Relaxed point defects in NiSc3O6 (P-1)

Each is one defect in a periodic cell, named by the atoms that it adds and removes. Nearby atoms may have rearranged, and its site needn't be the most stable one. Unless it was free, the lattice is the bulk crystal's, which may come from another functional.

One O vacancy (Ni8O47Sc24, net moment 10 μB), relaxed in r2SCAN:
79
Lattice="5.8771 5.8133 5.8615 -6.1534 6.1951 -5.9638 -0.4213 -0.384 11.9701" pbc="T T T"
O -5.578 5.935 -4.033
Ni -3.156 9.078 -2.915
O -3.643 4.855 -2.51
Sc -2.732 6.407 -1.466
O -2.783 8.476 -1.101
O -4.419 6.565 -0.247
Ni -6.352 5.998 0.011
O -2.065 5.402 0.228
Sc -1.604 3.436 0.398
Sc -1.793 9.444 0.36
O -0.296 1.76 0.517
O -0.432 7.818 0.471
O -3.625 3.415 1.204
Sc -3.725 5.572 1.47
O 0.379 5.752 1.736
O -5.826 5.715 1.789
O -1.47 9.389 2.449
O -1.266 3.399 2.453
Sc -0.706 7.417 2.52
Sc -0.5 1.404 2.605
O -2.817 7.024 2.576
Ni -3.29 2.911 3.002
O 2.37 4.777 3.192
Sc 0.06 10.392 3.329
Sc 0.213 4.416 3.373
O -3.911 4.672 3.44
O 0.827 8.401 3.449
O 1.021 2.45 3.483
O -0.886 6.081 4.146
Sc 3.287 6.24 4.38
Sc -2.98 6.197 4.51
O 3.224 8.38 4.679
O -3.183 8.307 5.114
O -0.067 4.012 5.416
O -0.13 10.026 5.393
Sc 1.212 8.349 5.498
Sc 1.323 2.378 5.583
O 1.643 6.354 5.623
O -4.774 6.252 5.696
Ni -0.332 5.803 5.921
Ni 5.848 5.785 5.867
O 4.023 5.302 6.134
O -2.319 5.25 6.204
Sc -1.813 9.244 6.244
Sc -1.846 3.274 6.331
O -0.535 1.584 6.434
O -0.562 7.597 6.418
O 2.335 3.366 7.028
O -3.887 3.257 7.191
Sc 2.273 5.418 7.38
Sc -3.974 5.372 7.483
O 0.186 5.546 7.716
O -1.752 9.183 8.289
O -1.488 3.228 8.393
O 3.202 6.957 8.44
Sc -0.762 1.227 8.476
O -3.02 6.829 8.509
Sc -0.914 7.191 8.473
Ni 2.724 2.74 8.948
Ni -3.485 2.752 8.993
Sc 0.004 4.239 9.349
Sc -0.22 10.215 9.261
O 0.754 2.205 9.404
O 2.08 4.634 9.363
O 0.541 8.249 9.404
O -1.064 5.869 10.132
O 5.096 5.872 10.077
Sc 3.02 6.06 10.411
O 2.932 8.232 10.655
O -0.466 9.841 11.337
Sc 0.935 2.035 11.355
O -0.151 3.806 11.474
Sc 0.902 8.249 11.476
O 1.371 6.293 11.638
Ni -0.548 5.631 11.927
O 3.576 4.931 12.154
Sc 2.028 5.444 13.361
O 2.955 6.843 14.382
O 4.875 5.711 15.888
